Relaxed crystal structures

LiLu(CN2)2 (C2/m), relaxed in HSE06:
{"group": "C2/m", "cell": {"a": 9.989, "b": 3.517, "c": 5.843, "beta": 103.72}, "sites": [["Lu", "2a", 0, 0, 0], ["Li", "2d", 0, 0.5, 0.5], ["N", "4i", 0.1253, 0, 0.7195], ["C", "4i", 0.2492, 0, 0.7543], ["N", "4i", 0.3764, 0, 0.7924]]}

ZnBe(CN2)2 (C222), relaxed in HSE06:
{"group": "C222", "cell": {"a": 4.519, "b": 8.791, "c": 4.531}, "sites": [["Be", "2a", 0, 0, 0], ["Zn", "2c", 0.5, 0, 0.5], ["C", "4k", 0.25, 0.25, 0.2199], ["N", "8l", 0.2243, 0.1121, 0.2223]]}

MgBe(CN2)2 (C222), relaxed in HSE06:
{"group": "C222", "cell": {"a": 4.57, "b": 8.829, "c": 4.611}, "sites": [["Be", "2a", 0, 0, 0], ["Mg", "2c", 0.5, 0, 0.5], ["C", "4k", 0.25, 0.25, 0.2134], ["N", "8l", 0.2207, 0.1129, 0.2182]]}

MgZn(CN2)2 (C2/m), relaxed in HSE06:
{"group": "C2/m", "cell": {"a": 9.559, "b": 3.266, "c": 5.666, "beta": 101.44}, "sites": [["Zn", "2a", 0, 0, 0], ["Mg", "2d", 0, 0.5, 0.5], ["N", "4i", 0.1218, 0, 0.7048], ["C", "4i", 0.2517, 0, 0.751], ["N", "4i", 0.3822, 0, 0.7949]]}

LiSCN (R3m), relaxed in HSE06:
{"group": "R3m", "cell": {"a": 3.796, "c": 15.772}, "sites": [["Li", "3a", 0, 0, 0], ["N", "3a", 0, 0, 0.4059], ["C", "3a", 0, 0, 0.4802], ["S", "3a", 0, 0, 0.5834]]}
